Relaxed structures from a DFT study of anatase TiO2 with 1 Zr for Ti in 8 formula units; (101) film at -2% biaxial strain

They can include metastable forms, forms that only their symmetry keeps from distorting, and reference structures, such as a clean host or a free molecule. Many lattices were held, and may come from another functional. Learned potentials proposed many of the starting structures, and made any amorphous part.

A crystal, started in the anatase structure (Ti7ZrO16), relaxed in PBEsol while clamped as a (101) film:
{"group": "Cm", "cell": {"a": 7.677, "b": 7.44, "c": 9.656, "beta": 92.62}, "sites": [["O", "2a", 0.0182, 0, 0.2828], ["O", "2a", 0.0247, 0.5, 0.2855], ["O", "2a", 0.2321, 0.5, 0.5516], ["O", "2a", 0.2448, 0.5, 0.9596], ["O", "2a", 0.2482, 0, 0.9594], ["O", "2a", 0.2483, 0, 0.551], ["O", "2a", 0.4982, 0.5, 0.7179], ["O", "2a", 0.4989, 0, 0.7114], ["O", "4b", 0.252, 0.2497, 0.795], ["O", "4b", 0.2584, 0.248, 0.2021], ["O", "4b", 0.4767, 0.2395, 0.445], ["O", "4b", 0.4995, 0.2497, 0.0388], ["Ti", "2a", 0.2555, 0.5, 0.7543], ["Ti", "2a", 0.2598, 0, 0.7531], ["Ti", "2a", 0.4892, 0, 0.5032], ["Ti", "4b", 0.0117, 0.253, 0.2392], ["Ti", "4b", 0.2443, 0.2495, 0.002], ["Zr", "2a", 0.4876, 0.5, 0.5009]]}

A crystal, started in the anatase structure (Ti7ZrO16), relaxed in r2SCAN+rVV10 while clamped as a (101) film:
{"group": "Cm", "cell": {"a": 7.686, "b": 7.451, "c": 9.636, "beta": 92.61}, "sites": [["O", "2a", 0.0162, 0, 0.2818], ["O", "2a", 0.0226, 0.5, 0.2842], ["O", "2a", 0.2325, 0.5, 0.5514], ["O", "2a", 0.2448, 0.5, 0.9602], ["O", "2a", 0.2489, 0, 0.96], ["O", "2a", 0.249, 0, 0.5507], ["O", "2a", 0.4984, 0.5, 0.7189], ["O", "2a", 0.4992, 0, 0.7121], ["O", "4b", 0.2517, 0.2497, 0.7945], ["O", "4b", 0.2579, 0.2479, 0.2024], ["O", "4b", 0.4794, 0.2393, 0.4458], ["O", "4b", 0.4992, 0.25, 0.0382], ["Ti", "2a", 0.2557, 0.5, 0.7546], ["Ti", "2a", 0.2601, 0, 0.7534], ["Ti", "2a", 0.4895, 0, 0.5035], ["Ti", "4b", 0.0111, 0.2532, 0.2391], ["Ti", "4b", 0.2437, 0.2495, 0.0018], ["Zr", "2a", 0.4879, 0.5, 0.5009]]}

A crystal, started in the anatase structure (Ti7ZrO16), relaxed in LDA while clamped as a (101) film:
{"group": "Cm", "cell": {"a": 7.61, "b": 7.386, "c": 9.582, "beta": 92.77}, "sites": [["O", "2a", 0.0207, 0, 0.2826], ["O", "2a", 0.0286, 0.5, 0.2867], ["O", "2a", 0.231, 0.5, 0.5517], ["O", "2a", 0.2446, 0.5, 0.9599], ["O", "2a", 0.2475, 0, 0.9596], ["O", "2a", 0.2477, 0, 0.5509], ["O", "2a", 0.4984, 0.5, 0.7182], ["O", "2a", 0.4988, 0, 0.7116], ["O", "4b", 0.2527, 0.2498, 0.7951], ["O", "4b", 0.2596, 0.2475, 0.2024], ["O", "4b", 0.4734, 0.2395, 0.4442], ["O", "4b", 0.4998, 0.2493, 0.0386], ["Ti", "2a", 0.2532, 0.5, 0.7545], ["Ti", "2a", 0.2577, 0, 0.7532], ["Ti", "2a", 0.4881, 0, 0.5026], ["Ti", "4b", 0.013, 0.253, 0.2395], ["Ti", "4b", 0.2455, 0.2495, 0.002], ["Zr", "2a", 0.4865, 0.5, 0.5007]]}
